Relaxed structures from a DFT study of an O vacancy holding one H in amorphous In-Ga-Zn oxide (In:Ga:Zn = 3:1:2)

They can include metastable forms and reference structures, such as a clean host or a free molecule. Learned potentials proposed many of the starting structures, and made any amorphous part.

A periodic cell (Ga12HIn36O95Zn24, charge +1), relaxed in r2SCAN:
168
Lattice="12.8635 0 0 0 12.8635 0 0 0 12.8635" pbc="T T T"
In 9.819 7.785 0.015
O 10.075 9.801 0.239
Ga 11.966 9.958 0.151
O 11.923 7.996 0.341
O 6.199 8.831 0.345
Zn 4.27 8.943 0.314
O 6.383 1.312 0.356
In 12.808 4.544 0.433
O 10.929 3.315 0.507
O 1.447 3.165 0.652
O 1.165 6.392 0.668
O 4.541 3.813 0.815
O 3.116 10.473 0.761
Zn 8.306 1.293 1.182
O 4.228 7.127 1.209
In 7.019 10.629 1.226
O 7.97 3.375 1.267
In 6.349 6.82 1.256
In 9.621 4.767 1.393
O 8.566 12.065 1.364
O 8.552 6.799 1.5
O 0.108 0.64 1.594
O 3.487 0.761 1.589
O 0.074 10.481 1.662
Zn 11.572 2.018 1.781
Zn 1.856 1.794 1.946
H 5.706 11.767 1.928
O 11.596 5.448 2.017
Ga 1.853 10.211 2.101
In 5.446 0.962 2.224
In 12.674 7.322 2.194
O 9.95 1.118 2.568
Ga 4.438 4.248 2.561
O 7.856 9.431 2.673
O 6.063 5.298 2.814
O 10.732 8.142 2.898
O 1.8 8.519 2.885
Ga 8.917 7.951 2.951
Ga 9.29 12.248 3.003
O 3.007 5.172 3.161
In 3.446 7.207 3.151
O 7.233 1.343 3.343
In 7.327 3.48 3.317
In 12.671 12.155 3.253
O 4.968 2.698 3.385
O 1.805 11.514 3.444
O 12.066 2.926 3.478
O 9.442 4.061 3.475
O 10.796 11.447 3.656
O 2.093 2.242 3.771
O 5.197 7.787 4.02
O 0.203 6.605 4.111
Zn 11.001 9.551 4.142
In 11.453 4.981 4.194
O 8.063 11.804 4.319
In 10.26 2.171 4.395
O 8.052 7.343 4.416
Zn 7.51 9.911 4.523
Zn 1.719 5.307 4.571
Zn 3.719 1.918 4.684
Ga 0.579 2.344 4.737
O 12.549 0.645 4.896
In 6.417 6.165 4.895
Ga 2.639 11.563 5.072
O 4.021 12.792 5.057
Zn 7.437 0.558 5.167
O 6.78 4.099 5.204
In 1.17 8.288 5.181
O 12.602 9.74 5.21
O 2.76 6.895 5.331
O 9.41 9.643 5.322
O 0.427 4.225 5.401
O 10.458 6.207 5.615
O 2.843 9.766 5.594
O 9.346 0.874 5.726
Zn 9.593 11.629 5.751
In 4.544 8.557 5.895
O 6.259 9.696 5.949
O 10.721 3.474 5.98
In 9.056 7.821 6.24
O 4.299 2.44 6.507
O 1.212 2.042 6.6
O 7.94 6.061 6.721
O 5.238 6.661 6.653
O 1.827 11.949 6.72
Zn 11.809 6.702 6.815
O 6.563 0.842 6.948
In 6.322 3.093 6.907
In 0.042 0.149 7.014
Zn 11.868 9.834 6.996
In 4.463 0.232 7.081
In 9.5 4.775 7.149
O 0.664 7.362 7.119
O 11.185 11.662 7.149
Zn 3.234 6.379 7.212
In 12.508 3.54 7.263
O 8.413 11.466 7.426
Zn 9.771 1.694 7.486
O 10.721 8.321 7.546
O 8.392 3.062 7.765
O 11.675 1.667 7.857
In 2.701 2.845 7.875
O 3.424 8.356 7.929
In 6.798 10.145 7.86
In 2.472 10.299 7.908
O 4.528 11.156 7.901
O 11.48 5.179 8.061
O 7.867 8.383 8.21
In 6.643 6.474 8.255
O 3.092 4.869 8.398
O 0.41 9.804 8.521
Ga 9.914 11.678 8.534
Ga 7.468 0.17 8.558
O 6.153 4.308 8.595
O 3.446 1.038 8.764
Ga 0.299 7.969 8.829
O 9.277 0.478 9.03
O 0.943 3.334 9.087
O 9.111 6.008 9.338
O 0.302 12.691 9.331
In 9.716 8.332 9.423
O 6.662 11.563 9.358
Zn 7.464 3.094 9.547
O 6.661 1.309 9.835
In 12.441 1.847 9.818
O 10.361 10.477 9.842
Zn 4.621 4.771 9.896
Zn 1.58 5.074 9.918
O 5.398 6.574 9.899
O 1.595 7.142 9.86
Ga 4.827 11.149 9.86
O 10.829 3.27 10.014
O 11.702 7.504 10.002
In 3.826 7.929 9.964
O 2.874 10.925 9.973
Zn 2.114 0.017 10.062
Zn 12.403 10.904 10.098
In 11.055 5.351 10.168
O 5.369 9.398 10.171
Zn 4.696 1.423 10.303
O 4.979 3.215 11.035
In 8.069 5.826 11.147
O 8.479 8.06 11.19
O 8.129 3.625 11.255
O 2.989 5.125 11.316
O 12.84 5.252 11.296
Zn 6.92 9.28 11.321
O 4.915 12.352 11.308
O 2.908 1.369 11.384
O 0.239 9.563 11.485
Zn 6.866 0.149 11.598
In 9.973 2.457 11.66
In 0.434 7.377 11.69
Zn 2.073 10.156 11.659
O 12.092 1.509 11.786
O 2.977 8.31 11.837
O 7.472 11.073 12.006
O 8.902 0.783 12.119
O 1.488 12.101 12.052
O 9.955 5.77 12.201
In 9.501 11.618 12.237
O 11.606 11.678 12.187
In 3.124 3.243 12.254
O 6.561 5.606 12.48
Ga 12.848 0.1 12.645
In 6.398 3.453 12.631
In 3.41 12.58 12.733
Zn 3 6.344 12.802

A periodic cell (Ga12HIn36O95Zn24, charge +1), relaxed in HSE06:
168
Lattice="12.8635 0 0 0 12.8635 0 0 0 12.8635" pbc="T T T"
In 9.801 7.801 0.037
Ga 11.966 9.961 0.157
O 6.402 1.329 0.35
O 11.899 7.999 0.345
Zn 4.279 8.954 0.331
O 10.078 9.808 0.251
In 12.816 4.543 0.42
O 6.208 8.838 0.354
O 10.938 3.317 0.508
O 1.134 6.411 0.637
O 1.46 3.184 0.652
O 4.571 3.757 0.83
O 3.107 10.47 0.767
Zn 8.307 1.31 1.204
In 6.342 6.815 1.233
O 4.231 7.128 1.211
In 7.005 10.638 1.243
O 7.968 3.408 1.272
In 9.632 4.771 1.392
O 8.557 12.062 1.394
O 8.532 6.814 1.506
O 0.109 0.636 1.584
O 3.498 0.75 1.582
O 0.081 10.478 1.661
Zn 11.575 2.015 1.786
Zn 1.865 1.8 1.941
H 5.689 11.769 1.894
O 11.606 5.429 2.016
Ga 1.853 10.2 2.112
In 5.441 1.028 2.191
In 12.653 7.31 2.184
O 9.949 1.118 2.573
Ga 4.444 4.256 2.557
O 7.827 9.436 2.688
O 6.058 5.312 2.809
O 10.709 8.134 2.89
O 1.81 8.508 2.886
Ga 8.892 7.96 2.96
Ga 9.306 12.249 3.017
O 3.017 5.183 3.145
In 3.447 7.208 3.151
In 12.683 12.162 3.242
O 7.217 1.379 3.331
In 7.329 3.51 3.315
O 4.95 2.709 3.396
O 12.055 2.917 3.487
O 9.44 4.062 3.469
O 1.796 11.494 3.461
O 10.817 11.446 3.641
O 2.086 2.251 3.769
O 5.173 7.785 4.045
O 0.204 6.597 4.086
Zn 11.001 9.546 4.134
In 11.47 4.975 4.189
O 8.075 11.815 4.324
In 10.243 2.188 4.38
O 8.042 7.336 4.426
Zn 7.5 9.927 4.542
Zn 1.717 5.3 4.553
Zn 3.707 1.909 4.692
Ga 0.575 2.336 4.736
O 12.581 0.628 4.89
In 6.403 6.179 4.894
Ga 2.62 11.549 5.093
O 3.983 12.792 5.099
Zn 7.446 0.573 5.154
O 6.771 4.119 5.199
In 1.171 8.259 5.189
O 12.591 9.676 5.221
O 2.751 6.875 5.336
O 9.401 9.628 5.311
O 0.422 4.217 5.394
O 10.464 6.189 5.596
O 2.839 9.752 5.603
O 9.352 0.884 5.703
Zn 9.594 11.62 5.753
In 4.539 8.566 5.907
O 10.725 3.459 5.967
O 6.245 9.703 5.975
In 9.065 7.809 6.23
O 4.301 2.448 6.516
O 1.208 2.045 6.6
O 7.962 6.064 6.739
O 5.252 6.678 6.655
O 1.777 11.911 6.723
Zn 11.785 6.691 6.838
O 6.562 0.858 6.945
In 6.315 3.109 6.899
In 0.034 0.15 7.01
Zn 11.873 9.822 7.006
In 4.474 0.247 7.093
In 9.498 4.754 7.096
O 0.651 7.339 7.122
O 11.188 11.657 7.14
Zn 3.253 6.372 7.216
In 12.505 3.531 7.251
O 8.415 11.456 7.419
Zn 9.772 1.689 7.473
O 10.704 8.305 7.537
O 8.392 3.066 7.744
O 11.68 1.667 7.853
In 2.692 2.841 7.872
O 3.417 8.362 7.939
In 6.822 10.135 7.87
In 2.471 10.304 7.917
O 4.498 11.184 7.908
O 11.445 5.144 8.046
O 7.871 8.375 8.213
In 6.652 6.473 8.251
O 3.096 4.851 8.395
O 0.424 9.784 8.521
Ga 9.913 11.666 8.521
Ga 7.465 0.177 8.55
O 6.168 4.311 8.584
O 3.45 1.056 8.764
Ga 0.328 7.955 8.828
O 9.273 0.465 9.004
O 0.929 3.336 9.072
O 6.653 11.571 9.329
O 0.305 12.702 9.334
O 9.123 6.024 9.38
In 9.719 8.314 9.419
Zn 7.474 3.097 9.541
O 6.673 1.307 9.841
In 12.44 1.849 9.809
O 10.389 10.444 9.786
Zn 4.622 4.773 9.889
Zn 1.587 5.07 9.929
O 5.386 6.577 9.865
O 1.591 7.14 9.891
Ga 4.827 11.153 9.85
O 10.831 3.26 10.028
O 11.707 7.485 9.976
In 3.858 7.956 9.955
O 2.876 10.914 9.978
Zn 2.121 0.014 10.068
In 11.047 5.334 10.145
O 5.401 9.412 10.149
Zn 12.401 10.886 10.083
Zn 4.699 1.431 10.311
O 4.992 3.226 11.037
In 8.101 5.828 11.175
O 8.498 8.069 11.2
O 8.144 3.629 11.254
O 2.982 5.109 11.334
O 12.809 5.244 11.291
Zn 6.936 9.298 11.335
O 4.909 12.348 11.305
O 2.923 1.375 11.403
O 0.233 9.553 11.497
Zn 6.87 0.148 11.6
In 9.989 2.461 11.673
In 0.364 7.366 11.674
Zn 2.071 10.141 11.663
O 12.103 1.504 11.771
O 3.032 8.322 11.819
O 7.489 11.09 12.027
O 1.495 12.104 12.052
O 8.932 0.798 12.155
O 9.955 5.783 12.239
O 11.597 11.679 12.203
In 3.144 3.246 12.265
In 9.502 11.642 12.319
O 6.567 5.611 12.464
Ga 12.85 0.096 12.633
In 6.415 3.462 12.618
In 3.409 12.574 12.731
Zn 2.973 6.398 12.772

A periodic cell (Ga12HIn36O95Zn24, net moment 1 μB), relaxed in r2SCAN:
168
Lattice="12.8635 0 0 0 12.8635 0 0 0 12.8635" pbc="T T T"
Zn 3.098 5.754 0.237
Zn 4.186 8.812 0.239
O 10.102 9.74 0.209
Ga 11.99 9.908 0.151
O 6.403 1.319 0.332
O 12.016 7.94 0.347
O 6.151 8.763 0.28
In 12.711 4.524 0.421
O 10.827 3.245 0.542
O 1.367 3.204 0.675
O 4.348 4.039 0.736
O 1.242 6.285 0.767
O 3.181 10.385 0.921
O 3.4 1.179 0.979
Zn 8.306 1.326 1.076
In 6.325 6.806 1.145
In 6.989 10.577 1.15
O 4.177 7.08 1.189
O 8.54 12.03 1.311
O 7.814 3.378 1.394
In 9.552 4.734 1.405
O 8.528 6.806 1.449
H 5.515 11.62 1.492
O 0.012 0.63 1.614
O 0.063 10.435 1.692
Zn 1.726 1.804 1.918
Zn 11.412 1.972 1.888
O 11.57 5.388 2.035
In 5.252 0.914 2.064
In 12.668 7.244 2.22
Ga 1.829 10.142 2.16
Ga 4.459 4.266 2.544
O 9.662 1.198 2.616
O 7.864 9.477 2.646
O 6.004 5.422 2.732
Ga 8.877 7.959 2.9
O 10.699 8.128 2.854
O 1.76 8.462 2.926
Ga 9.215 12.254 2.97
O 5.099 2.667 3.248
O 3.016 5.144 3.187
In 3.439 7.189 3.161
In 12.66 12.104 3.259
O 1.831 11.524 3.406
In 7.235 3.698 3.471
O 9.379 4.238 3.492
O 11.885 2.742 3.618
O 10.732 11.474 3.638
O 2.102 2.178 3.73
O 5.095 7.971 4.043
O 0.163 6.571 4.148
Zn 10.975 9.537 4.087
In 11.407 4.917 4.228
O 7.849 11.985 4.168
O 8.027 7.406 4.398
In 9.883 2.257 4.511
Zn 7.515 10.052 4.473
Zn 3.773 1.904 4.631
Zn 1.7 5.28 4.585
Ga 0.566 2.235 4.736
O 7.712 2.269 4.898
In 6.298 6.401 4.886
O 12.798 0.447 4.953
O 3.983 12.767 5.04
Ga 2.553 11.608 5.091
O 6.136 4.409 5.152
In 1.151 8.259 5.184
O 12.57 9.729 5.165
O 0.395 4.154 5.325
O 2.736 6.853 5.338
O 9.38 9.711 5.281
Zn 7.659 0.425 5.526
O 10.434 6.234 5.61
O 2.751 9.789 5.596
Zn 9.841 11.579 5.764
O 9.664 0.658 5.88
In 4.517 8.745 5.948
O 6.282 9.807 5.906
O 10.668 3.494 6.031
In 9.034 7.837 6.21
O 4.371 2.373 6.439
O 1.257 2.041 6.589
In 6.473 3.084 6.692
O 7.927 6.036 6.698
O 5.263 6.904 6.709
Zn 11.782 6.734 6.798
O 1.867 11.971 6.793
In 4.5 0.196 7.04
Zn 11.942 9.782 7.002
In 0.077 0.162 7.121
O 6.579 0.773 7.125
O 0.609 7.432 7.128
In 12.508 3.55 7.238
In 9.515 4.815 7.244
Zn 3.333 6.392 7.18
O 11.282 11.595 7.252
O 8.467 11.456 7.446
O 10.664 8.363 7.518
Zn 9.895 1.685 7.591
In 2.775 2.869 7.814
O 8.457 3.032 7.784
In 6.847 10.162 7.825
In 2.435 10.294 7.922
O 4.557 11.1 7.881
O 11.789 1.707 7.997
O 11.502 5.222 8.049
O 3.38 8.386 7.956
O 7.846 8.368 8.211
O 3.228 4.876 8.346
In 6.63 6.411 8.25
Ga 7.516 0.132 8.649
O 6.162 4.22 8.554
O 0.407 9.78 8.568
Ga 9.957 11.667 8.564
O 3.542 1.043 8.737
O 0.976 3.533 8.91
Ga 0.28 7.949 8.882
O 9.321 0.452 9.1
O 9.124 5.956 9.316
In 9.707 8.329 9.415
O 6.658 11.512 9.393
O 0.301 12.638 9.359
Zn 7.487 3.081 9.513
O 1.609 7.098 9.841
Ga 4.818 11.133 9.84
O 6.767 1.274 9.941
Zn 4.613 4.689 9.912
Zn 1.639 5.072 9.899
O 5.367 6.523 9.889
O 10.313 10.482 9.921
O 2.866 10.999 9.93
Zn 2.15 0.031 10.01
In 12.785 1.97 9.96
O 11.661 7.509 9.987
In 3.791 7.872 9.977
Zn 4.829 1.387 10.137
O 10.997 3.318 10.071
Zn 12.372 10.928 10.099
In 11.138 5.388 10.167
O 5.261 9.398 10.311
O 1.945 1.76 10.872
O 4.861 3.04 11.087
In 8.114 5.752 11.131
O 8.485 8.001 11.18
O 8.118 3.564 11.272
O 2.993 5.003 11.308
O 0.022 5.312 11.343
Zn 6.918 9.215 11.286
O 4.795 12.465 11.25
O 0.196 9.527 11.455
Zn 1.979 10.202 11.496
Zn 6.897 0.112 11.617
In 10.027 2.386 11.575
O 11.998 1.431 11.78
In 0.712 7.361 11.81
O 2.823 8.422 11.777
O 7.482 11.033 11.946
O 8.925 0.743 12.105
O 1.557 12.103 12.136
In 2.974 2.991 12.188
O 9.973 5.721 12.213
In 9.529 11.561 12.184
O 11.642 11.638 12.228
O 6.54 5.555 12.397
Ga 12.857 0.102 12.645
In 6.322 3.447 12.639
In 9.891 7.729 12.849
In 3.484 12.262 12.861

A periodic cell (Ga12HIn36O95Zn24, net moment 1 μB), relaxed in HSE06:
168
Lattice="12.8635 0 0 0 12.8635 0 0 0 12.8635" pbc="T T T"
In 9.88 7.737 0.003
Zn 3.082 5.755 0.237
Zn 4.178 8.815 0.245
O 10.1 9.738 0.224
Ga 11.985 9.912 0.157
O 6.406 1.345 0.334
O 12.005 7.944 0.347
O 6.151 8.761 0.286
In 12.715 4.533 0.412
O 10.836 3.249 0.546
O 1.376 3.229 0.664
O 4.359 4.037 0.727
O 1.225 6.303 0.748
O 3.181 10.398 0.93
O 3.393 1.176 0.958
Zn 8.301 1.361 1.095
In 6.322 6.8 1.123
O 4.18 7.078 1.189
In 6.966 10.573 1.168
O 7.811 3.407 1.397
In 9.564 4.739 1.407
O 8.513 12.028 1.354
O 8.514 6.817 1.454
H 5.497 11.596 1.49
O 0.011 0.636 1.612
O 0.071 10.439 1.689
Zn 1.728 1.824 1.907
Zn 11.41 1.977 1.899
In 5.234 0.953 2.044
O 11.581 5.376 2.033
In 12.651 7.236 2.209
Ga 1.83 10.141 2.167
Ga 4.471 4.283 2.53
O 9.657 1.202 2.627
O 6.008 5.436 2.725
O 7.827 9.469 2.659
O 10.678 8.124 2.845
Ga 8.856 7.963 2.906
O 1.77 8.461 2.925
Ga 9.221 12.264 2.993
O 5.099 2.688 3.244
O 3.03 5.158 3.175
In 3.435 7.196 3.156
In 12.668 12.117 3.251
O 1.818 11.509 3.424
In 7.246 3.72 3.47
O 9.387 4.237 3.48
O 11.878 2.747 3.629
O 10.749 11.476 3.621
O 2.096 2.186 3.726
O 0.164 6.568 4.123
O 5.072 7.969 4.057
Zn 10.977 9.535 4.077
In 11.414 4.91 4.225
O 7.89 11.977 4.216
O 8.021 7.394 4.408
In 9.878 2.268 4.515
Zn 7.513 10.051 4.494
Zn 3.772 1.899 4.627
Zn 1.695 5.279 4.563
Ga 0.565 2.236 4.733
O 12.802 0.452 4.943
O 7.712 2.284 4.886
In 6.283 6.419 4.875
Ga 2.545 11.596 5.104
O 3.959 12.769 5.072
O 6.189 4.435 5.155
In 1.152 8.239 5.185
O 12.564 9.678 5.17
O 0.391 4.152 5.325
O 2.728 6.842 5.335
O 9.382 9.687 5.278
Zn 7.668 0.452 5.537
O 10.445 6.213 5.598
O 2.754 9.779 5.601
Zn 9.826 11.575 5.756
O 9.67 0.67 5.871
O 6.269 9.8 5.931
O 10.666 3.485 6.034
In 4.512 8.747 5.955
In 9.053 7.814 6.199
O 4.38 2.386 6.434
O 1.254 2.042 6.585
In 6.472 3.102 6.689
O 7.957 6.048 6.737
O 5.266 6.909 6.7
Zn 11.774 6.716 6.813
O 1.819 11.939 6.785
In 4.514 0.212 7.046
Zn 11.937 9.77 7.003
In 0.063 0.16 7.11
O 6.579 0.783 7.134
O 0.61 7.406 7.122
In 12.509 3.537 7.232
In 9.519 4.801 7.238
Zn 3.335 6.393 7.18
O 11.279 11.591 7.233
O 8.466 11.451 7.432
O 10.659 8.337 7.51
Zn 9.897 1.678 7.59
In 2.77 2.864 7.801
O 8.456 3.034 7.778
In 6.878 10.149 7.826
In 2.439 10.302 7.923
O 4.533 11.13 7.888
O 11.796 1.705 7.996
O 11.493 5.191 8.043
O 3.384 8.398 7.963
In 6.621 6.419 8.242
O 7.849 8.363 8.231
O 3.223 4.856 8.329
O 6.175 4.229 8.543
Ga 9.955 11.652 8.546
O 0.423 9.759 8.552
Ga 7.511 0.125 8.652
O 3.548 1.062 8.723
O 0.972 3.523 8.903
Ga 0.3 7.934 8.869
O 9.315 0.431 9.083
O 9.158 5.951 9.35
In 9.72 8.31 9.411
O 6.656 11.498 9.373
O 0.297 12.636 9.351
Zn 7.487 3.077 9.512
O 1.615 7.096 9.85
Ga 4.815 11.132 9.832
O 6.77 1.261 9.947
Zn 4.607 4.693 9.898
Zn 1.643 5.067 9.896
O 5.337 6.532 9.851
O 10.349 10.438 9.852
O 2.86 10.996 9.927
Zn 2.145 0.03 9.997
In 12.791 1.962 9.954
O 11.679 7.492 9.962
In 3.795 7.897 9.978
Zn 4.828 1.386 10.144
O 11.012 3.314 10.094
Zn 12.365 10.9 10.061
In 11.15 5.378 10.152
O 5.263 9.407 10.325
O 1.953 1.757 10.87
O 4.866 3.047 11.084
In 8.153 5.744 11.149
O 8.506 8.001 11.184
O 4.779 12.462 11.246
O 8.127 3.563 11.271
O 2.984 4.986 11.312
O 0.007 5.321 11.346
Zn 6.932 9.226 11.299
O 0.181 9.53 11.46
Zn 1.966 10.2 11.489
Zn 6.9 0.121 11.633
In 10.047 2.389 11.591
O 12.008 1.423 11.768
In 0.688 7.366 11.797
O 2.825 8.429 11.768
O 7.495 11.049 11.973
O 8.946 0.762 12.145
O 1.552 12.099 12.144
In 2.975 2.994 12.175
O 9.976 5.728 12.252
In 9.518 11.588 12.296
O 11.614 11.644 12.267
O 6.556 5.561 12.377
Ga 12.851 0.094 12.644
In 6.327 3.461 12.627
In 3.473 12.26 12.856

A periodic cell (Ga12HIn36O95Zn24, charge -1), relaxed in r2SCAN:
168
Lattice="12.8635 0 0 0 12.8635 0 0 0 12.8635" pbc="T T T"
In 3.631 12.269 0.118
Zn 3.101 5.758 0.242
O 6.17 8.699 0.204
O 10.116 9.746 0.193
Ga 12.003 9.908 0.156
O 6.408 1.314 0.295
O 12.023 7.941 0.346
Zn 4.205 8.813 0.253
In 12.711 4.53 0.422
O 10.832 3.244 0.55
O 1.359 3.215 0.69
O 4.351 4.097 0.73
O 1.245 6.3 0.773
O 3.419 1.267 0.93
O 3.078 10.334 0.872
H 5.371 11.296 0.942
Zn 8.264 1.297 1.072
In 6.321 6.776 1.121
In 7.005 10.534 1.057
O 4.177 7.096 1.207
O 8.509 11.997 1.301
O 7.801 3.394 1.406
In 9.544 4.723 1.411
O 8.526 6.801 1.445
O 0.025 0.631 1.621
O 0.036 10.425 1.718
Zn 1.769 1.802 1.915
Zn 11.415 1.958 1.882
O 11.565 5.39 2.039
In 5.322 0.865 2.207
In 12.664 7.243 2.224
Ga 1.798 10.129 2.18
Ga 4.437 4.296 2.54
O 9.648 1.182 2.598
O 7.802 9.46 2.622
O 5.988 5.465 2.757
O 10.675 8.137 2.832
Ga 8.853 7.962 2.891
O 1.741 8.453 2.949
Ga 9.205 12.237 2.95
O 2.982 5.173 3.165
In 3.44 7.205 3.177
O 5.089 2.749 3.274
In 12.652 12.117 3.261
O 1.821 11.519 3.413
In 7.199 3.704 3.474
O 9.372 4.237 3.499
O 11.87 2.73 3.619
O 10.73 11.467 3.612
O 2.101 2.183 3.738
O 5.073 8.009 4.078
Zn 10.974 9.539 4.074
In 11.394 4.912 4.228
O 0.14 6.573 4.158
O 7.913 11.942 4.222
O 8.016 7.428 4.403
In 9.868 2.256 4.499
Zn 7.497 10.022 4.469
Zn 3.794 1.904 4.617
Zn 1.685 5.279 4.576
Ga 0.563 2.23 4.735
O 7.703 2.279 4.898
In 6.283 6.43 4.889
O 12.793 0.447 4.959
Ga 2.529 11.604 5.106
O 3.944 12.771 5.081
O 6.177 4.444 5.187
In 1.148 8.254 5.197
O 12.559 9.716 5.166
O 0.383 4.149 5.316
O 2.724 6.834 5.348
O 9.382 9.698 5.271
Zn 7.638 0.441 5.497
O 10.427 6.238 5.61
O 2.737 9.784 5.593
Zn 9.787 11.578 5.763
O 9.654 0.666 5.88
O 6.298 9.794 5.936
O 10.659 3.493 6.031
In 4.509 8.773 5.991
In 9.034 7.845 6.218
O 4.371 2.385 6.446
O 1.25 2.042 6.596
In 6.466 3.091 6.704
O 7.936 6.062 6.716
O 5.259 6.918 6.726
Zn 11.775 6.738 6.796
O 1.812 11.94 6.797
Zn 11.937 9.793 6.999
In 0.066 0.169 7.135
In 4.503 0.205 7.054
O 6.583 0.779 7.112
O 0.6 7.432 7.135
In 12.501 3.552 7.231
In 9.51 4.82 7.244
Zn 3.336 6.378 7.178
O 11.272 11.601 7.246
O 10.664 8.37 7.526
O 8.473 11.436 7.465
Zn 9.893 1.689 7.58
In 2.771 2.861 7.833
O 8.459 3.038 7.787
O 3.356 8.39 7.949
In 6.841 10.153 7.863
O 4.524 11.097 7.87
O 11.784 1.712 8.007
O 11.497 5.226 8.047
In 2.412 10.305 7.951
O 7.853 8.37 8.244
In 6.628 6.412 8.262
O 3.24 4.871 8.352
Ga 7.521 0.149 8.638
O 6.173 4.232 8.567
O 0.385 9.781 8.578
Ga 9.965 11.669 8.569
O 3.545 1.038 8.744
O 0.964 3.562 8.892
Ga 0.279 7.949 8.888
O 9.326 0.456 9.095
O 9.14 5.947 9.323
In 9.717 8.328 9.424
O 6.628 11.556 9.366
O 0.318 12.643 9.38
Zn 7.498 3.091 9.523
O 1.611 7.1 9.84
Ga 4.8 11.148 9.832
O 6.777 1.29 9.929
Zn 4.609 4.694 9.935
Zn 1.646 5.07 9.909
O 5.363 6.528 9.896
O 10.326 10.5 9.944
In 12.799 1.984 9.963
O 11.665 7.519 9.997
In 3.798 7.887 9.963
O 2.859 10.974 9.955
Zn 2.161 0.028 10.1
Zn 4.835 1.388 10.147
O 11.016 3.32 10.088
Zn 12.408 10.935 10.124
In 11.151 5.39 10.169
O 5.309 9.399 10.205
O 1.949 1.823 10.82
O 4.861 3.046 11.084
In 8.137 5.733 11.139
O 8.508 7.986 11.184
Zn 6.93 9.19 11.232
O 4.783 12.477 11.225
O 8.148 3.552 11.279
O 2.988 4.997 11.318
O 0.028 5.327 11.349
O 0.252 9.539 11.487
Zn 6.901 0.109 11.606
In 10.045 2.377 11.588
Zn 2.036 10.237 11.612
O 12.026 1.431 11.792
In 0.741 7.372 11.816
O 2.866 8.408 11.767
O 7.534 11.014 11.867
O 8.959 0.725 12.11
In 9.567 11.555 12.129
In 2.985 2.968 12.217
O 9.99 5.718 12.224
O 11.694 11.64 12.224
O 1.663 12.176 12.171
O 6.546 5.525 12.379
Ga 0.05 0.109 12.65
In 6.319 3.416 12.642
In 9.902 7.727 12.861
